Relaxed structures from a DFT study of the Ir vacancy at the 1/2⟨110⟩ edge dislocation in Ir (Fm-3m)

They can include metastable forms and reference structures, such as a clean host or a free molecule. Learned potentials proposed many of the starting structures, and made any amorphous part.

The defect in the dipole's cell (Ir743), relaxed in PBEsol with the first 506 atoms held:
743
Lattice="42.242 0 0 0.0701 26.5451 2.3458 0 0 9.383" pbc="T T T"
Ir 19.674 1.133 0.743
Ir 2.668 1.22 0.73
Ir 16.853 1.278 0.72
Ir 5.489 1.352 0.706
Ir 8.315 1.439 0.677
Ir 11.181 1.449 0.669
Ir 14.026 1.4 0.69
Ir 28.224 7.383 0.734
Ir 30.926 7.353 0.733
Ir 33.63 7.372 0.733
Ir 36.332 7.435 0.734
Ir 25.526 7.457 0.736
Ir 39.026 7.532 0.736
Ir 22.84 7.565 0.741
Ir 41.702 7.654 0.747
Ir 22.484 0.992 0.763
Ir 39.303 0.955 0.769
Ir 42.103 1.085 0.75
Ir 20.177 7.7 0.76
Ir 2.107 7.796 0.775
Ir 17.555 7.863 0.803
Ir 4.707 7.96 0.83
Ir 7.276 8.044 0.896
Ir 9.841 8.022 0.949
Ir 12.414 8.031 0.931
Ir 14.977 8.009 0.867
Ir 6.8 3.602 1.431
Ir 9.733 3.622 1.377
Ir 12.665 3.618 1.392
Ir 26.747 3.003 1.547
Ir 23.969 3.109 1.533
Ir 37.836 3.08 1.538
Ir 21.181 3.238 1.515
Ir 40.616 3.198 1.523
Ir 1.162 3.329 1.503
Ir 18.383 3.382 1.49
Ir 3.962 3.468 1.474
Ir 15.565 3.534 1.456
Ir 24.257 9.728 1.515
Ir 37.622 9.698 1.511
Ir 40.283 9.813 1.522
Ir 0.686 9.95 1.541
Ir 21.604 9.854 1.529
Ir 29.52 2.937 1.554
Ir 32.292 2.931 1.555
Ir 35.063 2.984 1.55
Ir 18.97 10.005 1.554
Ir 3.313 10.1 1.57
Ir 5.931 10.223 1.606
Ir 13.737 10.248 1.623
Ir 16.351 10.158 1.589
Ir 8.541 10.271 1.633
Ir 11.137 10.272 1.638
Ir 0.492 16.664 1.564
Ir 19.172 16.71 1.567
Ir 3.149 16.787 1.577
Ir 16.514 16.827 1.579
Ir 5.818 16.881 1.584
Ir 8.494 16.936 1.588
Ir 11.169 16.945 1.59
Ir 13.844 16.908 1.586
Ir 8.284 5.759 2.011
Ir 11.192 5.761 1.983
Ir 14.15 5.728 2.069
Ir 17.116 5.632 2.23
Ir 5.264 5.703 2.182
Ir 30.916 5.138 2.314
Ir 25.435 5.249 2.306
Ir 28.178 5.171 2.312
Ir 33.652 5.159 2.313
Ir 36.393 5.227 2.308
Ir 39.138 5.327 2.3
Ir 22.684 5.359 2.296
Ir 41.892 5.447 2.288
Ir 19.923 5.49 2.277
Ir 2.424 5.579 2.26
Ir 41.544 12.115 2.315
Ir 20.355 12.164 2.323
Ir 1.937 12.261 2.339
Ir 21.048 25.434 2.341
Ir 40.864 25.39 2.347
Ir 1.424 25.523 2.329
Ir 4.221 25.648 2.309
Ir 18.241 25.573 2.321
Ir 7.017 25.749 2.291
Ir 15.44 25.696 2.301
Ir 9.823 25.798 2.282
Ir 12.638 25.779 2.285
Ir 17.726 12.317 2.352
Ir 4.569 12.395 2.368
Ir 15.094 12.433 2.383
Ir 7.204 12.476 2.398
Ir 9.835 12.503 2.415
Ir 12.462 12.49 2.409
Ir 1.739 18.95 2.353
Ir 17.926 18.993 2.353
Ir 4.428 19.056 2.357
Ir 7.128 19.131 2.358
Ir 15.235 19.091 2.356
Ir 9.832 19.166 2.358
Ir 12.534 19.152 2.358
Ir 6.901 1.404 3.036
Ir 12.611 1.437 3.022
Ir 9.741 1.451 3.015
Ir 23.885 0.924 3.119
Ir 37.904 0.892 3.124
Ir 40.702 1.019 3.105
Ir 21.08 1.062 3.099
Ir 1.263 1.153 3.086
Ir 18.266 1.205 3.077
Ir 4.078 1.289 3.065
Ir 15.44 1.345 3.052
Ir 26.874 7.415 3.08
Ir 29.575 7.362 3.079
Ir 32.278 7.357 3.079
Ir 34.981 7.399 3.079
Ir 24.181 7.507 3.083
Ir 37.68 7.48 3.08
Ir 21.505 7.63 3.094
Ir 40.367 7.59 3.086
Ir 0.788 7.722 3.104
Ir 18.86 7.777 3.123
Ir 3.413 7.877 3.145
Ir 0.554 14.429 3.126
Ir 19.109 14.479 3.132
Ir 3.196 14.561 3.144
Ir 16.465 14.604 3.149
Ir 0.226 21.094 3.146
Ir 19.435 21.139 3.143
Ir 2.979 21.211 3.135
Ir 5.723 21.307 3.128
Ir 13.938 21.339 3.125
Ir 16.682 21.254 3.132
Ir 8.463 21.368 3.123
Ir 11.2 21.38 3.123
Ir 16.264 7.949 3.179
Ir 5.994 8.019 3.209
Ir 13.695 8.034 3.247
Ir 5.849 14.661 3.157
Ir 8.505 14.715 3.168
Ir 11.159 14.723 3.171
Ir 13.813 14.687 3.163
Ir 8.557 8.041 3.273
Ir 11.129 8.018 3.297
Ir 8.262 3.624 3.741
Ir 11.193 3.619 3.722
Ir 19.783 3.308 3.849
Ir 2.56 3.398 3.836
Ir 5.374 3.54 3.803
Ir 16.979 3.456 3.82
Ir 14.134 3.597 3.773
Ir 30.906 2.926 3.9
Ir 28.134 2.964 3.897
Ir 33.677 2.951 3.899
Ir 36.449 3.028 3.89
Ir 25.36 3.052 3.886
Ir 39.225 3.137 3.877
Ir 22.576 3.172 3.871
Ir 42.009 3.262 3.859
Ir 22.928 9.787 3.867
Ir 38.954 9.752 3.861
Ir 20.285 9.927 3.886
Ir 41.608 9.879 3.876
Ir 2.001 10.024 3.9
Ir 17.659 10.085 3.916
Ir 4.623 10.17 3.934
Ir 1.818 16.728 3.917
Ir 4.482 16.838 3.927
Ir 17.845 16.773 3.92
Ir 7.156 16.914 3.933
Ir 9.832 16.946 3.935
Ir 12.507 16.933 3.934
Ir 15.18 16.873 3.929
Ir 40.962 23.214 3.93
Ir 1.507 23.342 3.911
Ir 20.944 23.258 3.926
Ir 18.154 23.39 3.906
Ir 4.286 23.459 3.897
Ir 7.058 23.548 3.886
Ir 15.374 23.501 3.892
Ir 9.83 23.593 3.882
Ir 12.601 23.575 3.884
Ir 15.043 10.213 3.953
Ir 7.238 10.257 3.968
Ir 9.84 10.274 3.984
Ir 12.435 10.265 3.979
Ir 9.744 5.763 4.33
Ir 6.777 5.737 4.43
Ir 12.648 5.752 4.35
Ir 15.676 5.691 4.517
Ir 24.061 5.301 4.647
Ir 37.765 5.274 4.65
Ir 21.305 5.423 4.634
Ir 40.514 5.385 4.641
Ir 1.031 5.513 4.623
Ir 3.833 5.646 4.58
Ir 18.526 5.561 4.604
Ir 5.619 25.703 4.646
Ir 14.04 25.745 4.637
Ir 8.418 25.781 4.63
Ir 11.232 25.798 4.628
Ir 29.547 5.148 4.66
Ir 32.284 5.142 4.66
Ir 26.807 5.205 4.655
Ir 35.022 5.188 4.657
Ir 40.225 12.045 4.651
Ir 21.671 12.089 4.657
Ir 0.62 12.187 4.672
Ir 19.04 12.241 4.683
Ir 3.253 12.332 4.699
Ir 5.886 12.443 4.729
Ir 16.41 12.382 4.713
Ir 13.778 12.468 4.744
Ir 0.401 18.888 4.692
Ir 19.265 18.933 4.693
Ir 3.081 19.006 4.701
Ir 16.582 19.046 4.701
Ir 5.777 19.098 4.703
Ir 13.885 19.127 4.703
Ir 8.48 19.154 4.704
Ir 11.183 19.165 4.704
Ir 39.46 25.323 4.703
Ir 22.454 25.363 4.698
Ir 19.644 25.504 4.677
Ir 42.266 25.457 4.684
Ir 2.823 25.587 4.665
Ir 16.84 25.638 4.656
Ir 8.52 12.495 4.755
Ir 11.148 12.501 4.761
Ir 19.675 1.132 5.434
Ir 42.103 1.085 5.442
Ir 2.668 1.22 5.422
Ir 16.853 1.279 5.411
Ir 5.489 1.353 5.398
Ir 8.315 1.439 5.369
Ir 11.181 1.449 5.36
Ir 14.027 1.4 5.381
Ir 28.224 7.383 5.425
Ir 30.926 7.353 5.424
Ir 33.63 7.372 5.425
Ir 36.332 7.435 5.425
Ir 25.526 7.457 5.427
Ir 39.026 7.532 5.428
Ir 22.84 7.565 5.433
Ir 41.702 7.653 5.439
Ir 22.484 0.992 5.455
Ir 39.303 0.955 5.46
Ir 20.177 7.7 5.451
Ir 2.107 7.796 5.467
Ir 17.555 7.863 5.494
Ir 4.706 7.96 5.521
Ir 20.427 14.406 5.467
Ir 41.478 14.357 5.46
Ir 1.874 14.498 5.481
Ir 17.789 14.546 5.487
Ir 4.521 14.617 5.497
Ir 7.177 14.694 5.509
Ir 9.832 14.725 5.517
Ir 12.485 14.711 5.514
Ir 15.139 14.652 5.502
Ir 1.604 21.155 5.486
Ir 18.057 21.2 5.483
Ir 4.352 21.263 5.477
Ir 7.094 21.343 5.471
Ir 15.309 21.3 5.474
Ir 9.832 21.38 5.468
Ir 12.568 21.366 5.469
Ir 7.276 8.044 5.588
Ir 9.841 8.022 5.641
Ir 12.414 8.031 5.622
Ir 14.977 8.009 5.559
Ir 15.564 3.534 6.148
Ir 6.8 3.602 6.122
Ir 9.733 3.622 6.068
Ir 12.665 3.618 6.084
Ir 29.52 2.937 6.245
Ir 32.292 2.931 6.246
Ir 26.747 3.003 6.238
Ir 35.063 2.984 6.241
Ir 23.969 3.109 6.225
Ir 37.836 3.08 6.229
Ir 21.181 3.238 6.207
Ir 40.616 3.198 6.214
Ir 1.162 3.329 6.194
Ir 18.384 3.381 6.181
Ir 3.962 3.468 6.166
Ir 24.257 9.728 6.206
Ir 37.622 9.698 6.203
Ir 40.283 9.813 6.213
Ir 0.686 9.95 6.232
Ir 21.604 9.854 6.221
Ir 18.97 10.005 6.245
Ir 2.897 23.403 6.249
Ir 16.763 23.449 6.244
Ir 5.673 23.508 6.236
Ir 13.988 23.544 6.232
Ir 8.444 23.577 6.229
Ir 11.215 23.592 6.228
Ir 3.313 10.1 6.262
Ir 5.931 10.223 6.298
Ir 13.737 10.248 6.314
Ir 16.351 10.158 6.28
Ir 8.541 10.271 6.324
Ir 11.137 10.272 6.33
Ir 0.492 16.664 6.256
Ir 19.172 16.71 6.259
Ir 3.149 16.787 6.269
Ir 16.514 16.827 6.271
Ir 5.818 16.881 6.276
Ir 8.494 16.936 6.28
Ir 11.169 16.945 6.281
Ir 13.844 16.908 6.277
Ir 0.115 23.28 6.266
Ir 19.548 23.326 6.261
Ir 8.284 5.759 6.702
Ir 11.192 5.761 6.675
Ir 14.15 5.728 6.76
Ir 17.116 5.632 6.922
Ir 5.264 5.703 6.873
Ir 30.916 5.138 7.006
Ir 25.435 5.249 6.998
Ir 28.178 5.17 7.004
Ir 33.652 5.159 7.005
Ir 36.393 5.227 7
Ir 39.138 5.327 6.992
Ir 22.684 5.359 6.987
Ir 41.892 5.447 6.98
Ir 19.923 5.49 6.968
Ir 2.424 5.579 6.952
Ir 41.544 12.115 7.006
Ir 20.355 12.164 7.015
Ir 1.936 12.261 7.031
Ir 17.726 12.317 7.043
Ir 1.739 18.95 7.044
Ir 17.926 18.993 7.044
Ir 4.428 19.056 7.048
Ir 7.128 19.131 7.049
Ir 15.235 19.091 7.048
Ir 9.832 19.166 7.05
Ir 12.534 19.152 7.049
Ir 21.048 25.434 7.033
Ir 40.864 25.39 7.039
Ir 1.424 25.523 7.02
Ir 4.221 25.648 7.001
Ir 18.241 25.573 7.013
Ir 7.017 25.749 6.983
Ir 15.441 25.696 6.992
Ir 9.823 25.798 6.973
Ir 12.638 25.779 6.977
Ir 4.569 12.395 7.059
Ir 15.094 12.433 7.075
Ir 7.204 12.476 7.089
Ir 9.835 12.503 7.106
Ir 12.462 12.49 7.101
Ir 15.44 1.345 7.743
Ir 6.901 1.405 7.728
Ir 12.611 1.437 7.714
Ir 9.741 1.451 7.706
Ir 23.885 0.924 7.811
Ir 37.904 0.892 7.816
Ir 40.702 1.019 7.797
Ir 21.08 1.062 7.791
Ir 1.264 1.153 7.778
Ir 18.266 1.205 7.769
Ir 4.078 1.289 7.756
Ir 26.874 7.415 7.772
Ir 29.575 7.362 7.77
Ir 32.278 7.357 7.77
Ir 34.981 7.399 7.771
Ir 24.181 7.507 7.775
Ir 37.68 7.48 7.772
Ir 21.505 7.63 7.786
Ir 40.367 7.59 7.777
Ir 0.788 7.722 7.796
Ir 18.86 7.777 7.815
Ir 3.413 7.877 7.837
Ir 0.554 14.429 7.817
Ir 19.109 14.479 7.824
Ir 3.196 14.561 7.835
Ir 16.465 14.604 7.841
Ir 5.849 14.661 7.849
Ir 0.226 21.094 7.838
Ir 19.435 21.139 7.835
Ir 2.979 21.211 7.827
Ir 5.723 21.307 7.819
Ir 13.938 21.339 7.817
Ir 16.682 21.254 7.824
Ir 8.463 21.368 7.815
Ir 11.2 21.38 7.814
Ir 16.264 7.949 7.87
Ir 5.994 8.019 7.9
Ir 13.695 8.034 7.938
Ir 8.505 14.715 7.86
Ir 11.159 14.723 7.863
Ir 13.813 14.687 7.855
Ir 8.558 8.041 7.964
Ir 11.129 8.018 7.988
Ir 8.262 3.625 8.433
Ir 11.194 3.619 8.413
Ir 19.783 3.308 8.541
Ir 2.56 3.398 8.527
Ir 5.374 3.54 8.494
Ir 16.979 3.456 8.511
Ir 14.134 3.597 8.465
Ir 30.906 2.926 8.592
Ir 28.134 2.964 8.589
Ir 33.677 2.951 8.591
Ir 36.449 3.028 8.582
Ir 25.359 3.052 8.578
Ir 39.225 3.137 8.568
Ir 22.576 3.172 8.562
Ir 42.009 3.262 8.551
Ir 22.928 9.787 8.558
Ir 38.954 9.752 8.553
Ir 20.285 9.927 8.577
Ir 41.608 9.879 8.567
Ir 2.001 10.024 8.591
Ir 17.659 10.085 8.608
Ir 4.623 10.17 8.625
Ir 15.043 10.213 8.644
Ir 1.818 16.728 8.609
Ir 4.482 16.838 8.619
Ir 17.845 16.773 8.612
Ir 7.156 16.914 8.624
Ir 9.832 16.946 8.627
Ir 12.507 16.933 8.625
Ir 15.18 16.873 8.62
Ir 40.962 23.214 8.622
Ir 1.507 23.342 8.603
Ir 20.944 23.258 8.617
Ir 18.154 23.39 8.598
Ir 4.286 23.459 8.588
Ir 7.058 23.548 8.577
Ir 15.374 23.501 8.583
Ir 9.83 23.593 8.574
Ir 12.601 23.575 8.575
Ir 7.238 10.257 8.659
Ir 9.84 10.274 8.675
Ir 12.435 10.265 8.671
Ir 9.744 5.764 9.022
Ir 12.648 5.752 9.041
Ir 6.776 5.737 9.122
Ir 15.676 5.691 9.209
Ir 26.807 5.205 9.347
Ir 35.022 5.188 9.348
Ir 24.061 5.301 9.339
Ir 37.765 5.274 9.342
Ir 21.305 5.423 9.326
Ir 40.515 5.385 9.332
Ir 1.031 5.513 9.315
Ir 3.833 5.646 9.271
Ir 18.526 5.561 9.295
Ir 40.225 12.045 9.342
Ir 21.671 12.089 9.349
Ir 16.84 25.638 9.348
Ir 5.619 25.703 9.337
Ir 14.04 25.745 9.329
Ir 8.418 25.781 9.322
Ir 11.232 25.798 9.319
Ir 29.547 5.148 9.351
Ir 32.284 5.142 9.352
Ir 0.62 12.187 9.363
Ir 19.04 12.241 9.374
Ir 3.253 12.332 9.39
Ir 5.886 12.443 9.421
Ir 16.41 12.382 9.404
Ir 8.52 12.495 9.446
Ir 13.777 12.468 9.436
Ir 0.401 18.888 9.384
Ir 19.265 18.933 9.385
Ir 3.081 19.006 9.393
Ir 16.582 19.046 9.392
Ir 5.777 19.098 9.395
Ir 13.885 19.127 9.395
Ir 8.48 19.154 9.395
Ir 11.183 19.165 9.395
Ir 39.46 25.323 9.395
Ir 22.454 25.363 9.389
Ir 19.644 25.504 9.369
Ir 42.266 25.457 9.375
Ir 2.823 25.587 9.356
Ir 11.148 12.501 9.452
Ir 20.427 14.406 10.159
Ir 41.478 14.357 10.152
Ir 1.874 14.498 10.172
Ir 17.789 14.546 10.179
Ir 4.521 14.617 10.188
Ir 7.177 14.694 10.201
Ir 9.832 14.725 10.209
Ir 12.485 14.711 10.206
Ir 15.139 14.652 10.194
Ir 1.604 21.155 10.178
Ir 18.057 21.2 10.175
Ir 4.352 21.263 10.168
Ir 7.094 21.343 10.162
Ir 15.309 21.3 10.166
Ir 9.832 21.38 10.16
Ir 12.568 21.366 10.161
Ir 2.897 23.403 10.941
Ir 16.763 23.449 10.936
Ir 5.673 23.508 10.928
Ir 13.988 23.544 10.924
Ir 8.444 23.577 10.92
Ir 11.215 23.592 10.92
Ir 0.115 23.28 10.957
Ir 19.548 23.326 10.952
Ir 30.897 0.715 0.807
Ir 33.703 0.742 0.799
Ir 28.09 0.757 0.797
Ir 36.502 0.832 0.786
Ir 25.289 0.86 0.782
Ir 26.924 9.634 1.507
Ir 29.598 9.579 1.503
Ir 32.273 9.573 1.502
Ir 34.95 9.616 1.505
Ir 29.684 16.244 1.47
Ir 32.225 16.242 1.467
Ir 27.076 16.306 1.485
Ir 34.834 16.284 1.478
Ir 24.453 16.421 1.52
Ir 37.457 16.384 1.514
Ir 40.086 16.527 1.545
Ir 21.823 16.573 1.55
Ir 28.531 18.48 2.19
Ir 33.395 18.471 2.178
Ir 36.025 18.531 2.245
Ir 28.289 11.819 2.275
Ir 30.942 11.793 2.267
Ir 33.597 11.806 2.273
Ir 25.635 11.9 2.288
Ir 36.253 11.875 2.284
Ir 22.991 12.02 2.302
Ir 38.902 11.982 2.297
Ir 25.897 18.562 2.255
Ir 23.282 18.724 2.312
Ir 38.634 18.682 2.306
Ir 41.3 18.822 2.338
Ir 20.611 18.867 2.341
Ir 29.533 25.066 2.407
Ir 32.384 25.058 2.408
Ir 35.225 25.128 2.389
Ir 26.693 25.153 2.385
Ir 23.864 25.291 2.361
Ir 38.051 25.255 2.365
Ir 29.637 14.018 3.031
Ir 32.26 14.013 3.028
Ir 34.89 14.056 3.046
Ir 29.49 0.727 3.149
Ir 32.304 0.719 3.15
Ir 26.692 0.799 3.134
Ir 35.101 0.777 3.138
Ir 27.008 14.076 3.052
Ir 24.377 14.187 3.084
Ir 37.524 14.152 3.077
Ir 21.745 14.333 3.111
Ir 40.159 14.288 3.103
Ir 36.895 20.832 3.215
Ir 25.005 20.865 3.206
Ir 22.199 21.005 3.161
Ir 39.703 20.963 3.166
Ir 30.94 20.648 3.36
Ir 33.863 20.748 3.399
Ir 28.013 20.766 3.381
Ir 30.935 9.57 3.848
Ir 33.612 9.588 3.85
Ir 25.76 16.349 3.845
Ir 28.377 16.271 3.805
Ir 30.955 16.25 3.796
Ir 33.531 16.261 3.8
Ir 36.149 16.319 3.839
Ir 28.26 9.599 3.851
Ir 25.589 9.676 3.857
Ir 36.287 9.653 3.854
Ir 23.137 16.494 3.881
Ir 38.772 16.452 3.875
Ir 20.501 16.644 3.904
Ir 41.407 16.597 3.9
Ir 23.744 23.115 3.948
Ir 29.52 22.867 4.04
Ir 32.373 22.861 4.042
Ir 35.343 22.927 3.984
Ir 26.563 22.957 3.978
Ir 38.165 23.078 3.952
Ir 29.695 18.464 4.496
Ir 32.222 18.474 4.478
Ir 29.615 11.795 4.615
Ir 32.27 11.789 4.614
Ir 34.925 11.835 4.622
Ir 26.962 11.854 4.625
Ir 37.579 11.923 4.636
Ir 24.312 11.956 4.64
Ir 27.134 18.492 4.585
Ir 34.787 18.472 4.573
Ir 24.555 18.634 4.638
Ir 37.364 18.594 4.63
Ir 21.933 18.796 4.675
Ir 39.98 18.752 4.671
Ir 28.117 25.086 4.737
Ir 33.801 25.067 4.74
Ir 25.278 25.218 4.717
Ir 36.639 25.186 4.721
Ir 30.957 25.056 4.761
Ir 28.323 14.038 5.385
Ir 30.949 14.003 5.373
Ir 33.575 14.025 5.38
Ir 25.69 14.121 5.415
Ir 36.209 14.093 5.408
Ir 38.843 14.215 5.436
Ir 23.059 14.256 5.443
Ir 30.897 0.713 5.496
Ir 33.706 0.744 5.492
Ir 28.088 0.759 5.49
Ir 36.502 0.832 5.476
Ir 25.289 0.86 5.472
Ir 23.597 20.939 5.529
Ir 38.302 20.901 5.534
Ir 41.09 21.03 5.499
Ir 20.814 21.074 5.496
Ir 26.449 20.809 5.606
Ir 35.434 20.786 5.625
Ir 29.522 20.74 5.772
Ir 32.366 20.735 5.777
Ir 26.924 9.633 6.2
Ir 29.598 9.579 6.195
Ir 32.273 9.572 6.195
Ir 34.95 9.616 6.197
Ir 29.662 16.245 6.153
Ir 32.248 16.24 6.151
Ir 27.06 16.291 6.177
Ir 34.849 16.27 6.17
Ir 24.444 16.414 6.211
Ir 37.465 16.376 6.204
Ir 40.092 16.523 6.235
Ir 21.817 16.569 6.24
Ir 28.007 22.894 6.344
Ir 25.148 23.042 6.31
Ir 36.759 23.008 6.315
Ir 39.566 23.147 6.286
Ir 22.342 23.188 6.281
Ir 30.948 22.886 6.403
Ir 33.892 22.877 6.352
Ir 30.96 18.486 6.849
Ir 28.412 18.473 6.893
Ir 33.51 18.466 6.881
Ir 36.079 18.52 6.938
Ir 25.842 18.551 6.949
Ir 28.288 11.82 6.965
Ir 30.943 11.796 6.955
Ir 33.598 11.807 6.963
Ir 25.636 11.899 6.979
Ir 36.253 11.874 6.976
Ir 22.991 12.021 6.995
Ir 38.902 11.982 6.989
Ir 23.247 18.718 7.003
Ir 38.669 18.675 6.997
Ir 41.307 18.822 7.031
Ir 20.604 18.867 7.033
Ir 29.521 25.068 7.099
Ir 32.397 25.059 7.101
Ir 35.222 25.126 7.077
Ir 26.696 25.151 7.073
Ir 23.863 25.293 7.053
Ir 38.053 25.257 7.057
Ir 29.635 14.018 7.723
Ir 32.263 14.012 7.721
Ir 27.006 14.074 7.745
Ir 34.892 14.054 7.739
Ir 29.493 0.729 7.841
Ir 32.301 0.721 7.842
Ir 26.688 0.804 7.827
Ir 35.105 0.782 7.831
Ir 37.526 14.15 7.769
Ir 24.375 14.185 7.776
Ir 21.744 14.333 7.803
Ir 40.16 14.287 7.795
Ir 36.874 20.839 7.916
Ir 25.021 20.871 7.906
Ir 22.2 21.007 7.854
Ir 39.703 20.965 7.858
Ir 30.947 20.733 8.149
Ir 27.987 20.78 8.053
Ir 33.891 20.764 8.07
Ir 28.259 9.602 8.542
Ir 30.936 9.572 8.539
Ir 33.613 9.59 8.541
Ir 25.589 9.678 8.549
Ir 36.286 9.655 8.546
Ir 30.956 16.24 8.503
Ir 25.757 16.349 8.542
Ir 28.365 16.263 8.516
Ir 33.545 16.251 8.511
Ir 36.153 16.319 8.535
Ir 23.134 16.493 8.574
Ir 38.775 16.451 8.567
Ir 20.5 16.643 8.598
Ir 41.409 16.596 8.593
Ir 23.743 23.115 8.639
Ir 38.165 23.078 8.644
Ir 29.477 22.883 8.731
Ir 32.419 22.878 8.735
Ir 35.333 22.938 8.678
Ir 26.572 22.967 8.671
Ir 29.71 18.471 9.242
Ir 32.215 18.476 9.228
Ir 29.615 11.793 9.307
Ir 32.27 11.788 9.305
Ir 34.921 11.846 9.318
Ir 26.965 11.865 9.321
Ir 37.577 11.926 9.328
Ir 24.313 11.958 9.333
Ir 27.141 18.504 9.265
Ir 34.782 18.485 9.253
Ir 24.557 18.634 9.322
Ir 37.363 18.594 9.313
Ir 21.936 18.797 9.368
Ir 39.978 18.752 9.364
Ir 28.109 25.101 9.438
Ir 30.957 25.056 9.447
Ir 33.81 25.084 9.442
Ir 25.278 25.219 9.408
Ir 36.639 25.188 9.412
Ir 28.325 14.043 10.078
Ir 30.949 14.007 10.064
Ir 33.573 14.031 10.074
Ir 25.693 14.129 10.108
Ir 36.207 14.101 10.102
Ir 38.841 14.219 10.128
Ir 23.061 14.26 10.135
Ir 23.6 20.937 10.216
Ir 38.3 20.899 10.221
Ir 41.089 21.03 10.191
Ir 20.814 21.074 10.188
Ir 26.487 20.818 10.316
Ir 35.391 20.796 10.337
Ir 29.489 20.74 10.464
Ir 32.399 20.733 10.474
Ir 25.153 23.039 10.999
Ir 36.754 23.005 11.004
Ir 39.565 23.146 10.977
Ir 22.343 23.188 10.973
Ir 28.012 22.909 11.053
Ir 30.947 22.858 11.084
Ir 33.886 22.892 11.062
